Relaxed structures from a DFT study of the etch step (*O)SiF3 + H2O(g) + H2O(g) → *OH + H2O(g) + SiF3(OH)(g) (H2O breaking the last Si-O back bond, with a second H2O as the proton's relay; once the site has reacted with 2 HF) on amorphous SiO2 with 4.1 OH per nm²

They can include metastable forms, forms that only their symmetry keeps from distorting, and reference structures, such as a clean host or a free molecule. Many lattices were held, and may come from another functional. Learned potentials proposed many of the starting structures, and made any amorphous part.

A slab (14 H, 59 O and 28 Si atoms), relaxed in r2SCAN+rVV10 with the first 34 atoms held:
101
Lattice="12.0481 0 0 -0.1842 12.0409 0 0 0 30" pbc="T T F"
H 6.495 8.504 6
H 1.397 2.37 6.221
H 5.891 4.253 6.189
H 11.44 11.547 6.235
O 0.269 11.591 6.618
O 0.771 2.226 6.933
O 8.161 3.645 7.092
H 10.633 4.226 7.212
Si 6.606 3.958 7.436
Si 6.571 8.685 7.449
Si 0.771 0.764 7.654
O 7.192 10.182 7.744
H 2.94 4.14 7.884
Si 9.444 3.98 8.027
O 5.941 2.668 8.148
O 7.549 7.546 8.092
O 5.076 8.57 8.086
O 2.237 0.405 8.21
O 6.488 5.182 8.481
O 9.145 0.083 8.704
O 11.695 0.874 8.784
O 9.067 5.368 8.81
O 3.884 10.753 8.875
O 9.703 2.679 8.951
Si 7.654 6.183 8.968
Si 7.948 10.878 9.001
Si 3.326 0.06 9.346
Si 10.2 1.178 9.301
Si 4.285 9.267 9.312
O 8.806 9.659 9.647
O 2.968 8.441 9.835
O 6.863 11.426 10.101
O 5.329 9.28 10.562
O 2.308 11.819 10.685
Si 2.941 4.269 9.352
O 2.97 5.867 9.499
Si 5.345 2.521 9.649
O 4.483 1.149 9.663
O 4.311 3.702 10.001
O 1.708 3.58 10.188
O 7.347 6.47 10.527
Si 2.868 7.024 10.594
O 6.581 2.679 10.684
O 10.262 1.038 10.904
Si 9.282 9.526 11.194
O 1.453 6.798 11.353
O 10.833 9.902 11.374
O 4.17 7.041 11.576
Si 1.277 3.25 11.731
Si 7.155 11.523 11.71
O 11.719 3.047 11.812
O 9.02 8.042 11.752
O 9.045 3.14 11.914
Si 4.992 8.415 11.921
Si 7.525 2.543 11.994
Si 7.693 7.137 11.95
Si 2.057 0.279 12.147
Si 10.37 2.178 12.058
O 8.394 10.559 12.059
O 7.756 0.96 12.153
O 2.048 1.904 12.251
O 0.368 11.793 12.341
O 6.443 8.028 12.501
O 1.688 4.528 12.67
Si 11.644 10.413 12.672
Si 1.217 6.085 12.792
O 5.967 11.154 12.755
O 4.012 9.248 12.894
O 8.002 6.045 13.088
O 0.62 9.221 13.053
O 6.748 3.075 13.313
O 2.791 11.622 13.288
O 11.741 6.144 13.357
O 10.394 1.451 13.491
O 2.044 7.049 13.831
H 7.201 3.686 13.927
O 10.672 10.832 13.895
Si 3.443 10.298 13.985
Si 1.293 8.431 14.309
H 6.512 1.475 14.357
Si 6.101 11.235 14.401
Si 10.615 0.263 14.581
Si 8.232 6.264 14.685
O 6.705 0.687 14.899
Si 11.297 6.566 14.889
O 9.723 6.852 14.93
O 2.361 9.492 14.91
O 4.639 10.798 14.939
O 7.188 10.187 14.997
O 8.04 4.732 15.223
H 8.048 10.59 15.227
H 0.69 0.316 15.339
H 8.486 0.623 15.314
O 0.097 7.921 15.284
H 7.189 8.194 15.268
O 7.16 7.23 15.39
O 9.297 0.117 15.506
O 11.859 0.637 15.549
O 11.567 5.372 15.949
H 8.132 4.547 16.16
H 0.416 5.132 16.188

A slab (14 H, 59 O and 28 Si atoms), relaxed in r2SCAN+rVV10 with the first 34 atoms held:
101
Lattice="12.0481 0 0 -0.1842 12.0409 0 0 0 30" pbc="T T F"
H 6.495 8.504 6
H 1.397 2.37 6.221
H 5.891 4.253 6.189
H 11.44 11.547 6.235
O 0.269 11.591 6.618
O 0.771 2.226 6.933
O 8.161 3.645 7.092
H 10.633 4.226 7.212
Si 6.606 3.958 7.436
Si 6.571 8.685 7.449
Si 0.771 0.764 7.654
O 7.192 10.182 7.744
H 2.94 4.14 7.884
Si 9.444 3.98 8.027
O 5.941 2.668 8.148
O 7.549 7.546 8.092
O 5.076 8.57 8.086
O 2.237 0.405 8.21
O 6.488 5.182 8.481
O 9.145 0.083 8.704
O 11.695 0.874 8.784
O 9.067 5.368 8.81
O 3.884 10.753 8.875
O 9.703 2.679 8.951
Si 7.654 6.183 8.968
Si 7.948 10.878 9.001
Si 3.326 0.06 9.346
Si 10.2 1.178 9.301
Si 4.285 9.267 9.312
O 8.806 9.659 9.647
O 2.968 8.441 9.835
O 6.863 11.426 10.101
O 5.329 9.28 10.562
O 2.308 11.819 10.685
Si 2.941 4.27 9.353
O 2.97 5.868 9.502
Si 5.344 2.521 9.648
O 4.484 1.149 9.66
O 4.311 3.704 10.001
O 1.707 3.584 10.189
O 7.349 6.467 10.528
Si 2.869 7.025 10.596
O 6.58 2.678 10.682
O 10.26 1.039 10.905
Si 9.286 9.525 11.192
O 1.454 6.801 11.356
O 10.836 9.898 11.371
O 4.17 7.043 11.579
Si 1.276 3.25 11.732
Si 7.156 11.521 11.709
O 11.716 3.052 11.81
O 9.023 8.041 11.752
O 9.04 3.144 11.91
Si 7.697 7.135 11.949
Si 4.994 8.416 11.924
Si 7.523 2.54 11.991
Si 10.367 2.184 12.053
O 8.394 10.556 12.058
Si 2.054 0.278 12.15
O 7.758 0.958 12.151
O 2.046 1.905 12.248
O 0.362 11.795 12.32
O 6.446 8.023 12.501
O 1.678 4.53 12.674
Si 11.647 10.419 12.666
Si 1.21 6.087 12.792
O 5.972 11.152 12.756
O 4.025 9.245 12.909
O 8.014 6.044 13.087
O 0.622 9.229 13.054
O 6.744 3.063 13.314
O 11.727 6.156 13.346
O 2.801 11.614 13.272
O 10.386 1.467 13.494
O 2.031 7.047 13.839
H 7.184 3.688 13.923
O 10.652 10.833 13.875
Si 3.443 10.303 13.989
Si 1.293 8.441 14.31
H 6.537 1.465 14.358
Si 6.104 11.229 14.4
Si 10.62 0.259 14.559
Si 8.229 6.255 14.686
O 6.732 0.675 14.897
Si 11.313 6.566 14.886
O 2.373 9.482 14.914
O 4.641 10.807 14.942
O 9.732 6.794 14.96
O 7.186 10.174 14.999
O 7.998 4.727 15.231
H 8.053 10.562 15.214
H 8.491 0.602 15.308
O 0.088 7.935 15.282
H 7.193 8.199 15.256
O 11.977 0.519 15.411
O 7.17 7.236 15.389
O 9.323 0.138 15.524
O 11.686 5.377 15.931
H 12.016 1.298 15.97
H 7.911 4.587 16.176
H 0.51 5.403 16.33
